Relaxed structures: MoTe2 on Bi2Te2Se

In the stack, the two sheets are strained by up to about 3% to share a cell.

The stack (Bi18Mo13Se9Te44), relaxed in r2SCAN+rVV10:
84
Lattice="12.8176 0 0 -6.4088 11.1004 0 0 0 28.5941" pbc="T T F"
Te 0 0 6.995
Te 4.273 0 6.995
Te 8.545 -0.001 6.995
Te -2.136 3.7 6.995
Te 2.136 3.7 6.995
Te 6.409 3.7 6.995
Te -4.272 7.401 6.995
Te 0 7.4 6.995
Te 4.272 7.4 6.995
Bi 0 2.468 8.76
Bi 4.274 2.467 8.761
Bi 8.544 2.468 8.762
Bi -2.137 6.167 8.762
Bi 2.137 6.167 8.761
Bi 6.408 6.166 8.762
Bi -4.273 9.866 8.761
Bi 0 9.867 8.761
Bi 4.272 9.867 8.761
Se 2.135 1.234 10.626
Se 6.407 1.232 10.623
Se 10.681 1.233 10.626
Se 0.001 4.933 10.625
Se 4.271 4.936 10.623
Se 8.546 4.932 10.622
Se -2.135 8.633 10.624
Se 2.136 8.635 10.624
Se 6.41 8.635 10.624
Bi 0 -0.001 12.476
Bi 4.275 0 12.481
Bi -2.137 3.702 12.479
Bi 2.136 3.7 12.479
Bi 6.41 3.7 12.482
Bi -4.273 7.402 12.482
Bi -0.001 7.402 12.484
Bi 4.271 7.399 12.482
Bi 2.137 11.098 12.482
Te 0.003 2.471 14.245
Te 4.278 2.464 14.253
Te 8.542 2.472 14.255
Te -2.134 6.169 14.257
Te 2.14 6.17 14.257
Te 6.407 6.165 14.258
Te -4.274 9.859 14.25
Te -0.001 9.865 14.259
Te 4.265 9.868 14.252
Te 5.732 0.457 18.002
Te 9.187 1.303 18.008
Te -0.185 2.159 18.024
Te 3.261 3.02 18.011
Te 6.718 3.869 18
Te -2.65 4.719 18.005
Te 0.797 5.575 18.006
Te 4.254 6.432 18.001
Te 7.708 7.289 18.003
Te -1.662 8.142 18
Te 1.791 8.992 18
Te 5.247 9.847 18.014
Te -4.126 10.709 18.017
Mo 0.311 0.169 19.807
Mo 3.763 1.026 19.801
Mo 7.212 1.878 19.796
Mo 10.66 2.731 19.803
Mo 1.294 3.587 19.804
Mo 4.747 4.44 19.797
Mo 8.197 5.293 19.796
Mo -1.171 6.148 19.797
Mo 2.281 7 19.796
Mo 5.734 7.853 19.798
Mo -3.632 8.71 19.798
Mo -0.182 9.563 19.795
Mo 3.269 10.414 19.799
Te 5.734 0.455 21.589
Te 9.183 1.308 21.59
Te -0.183 2.163 21.593
Te 3.268 3.017 21.591
Te 6.719 3.87 21.589
Te -2.649 4.725 21.59
Te 0.803 5.579 21.589
Te 4.254 6.432 21.589
Te 7.705 7.285 21.589
Te -1.661 8.14 21.588
Te 1.789 8.993 21.588
Te 5.239 9.846 21.591
Te -4.126 10.701 21.592
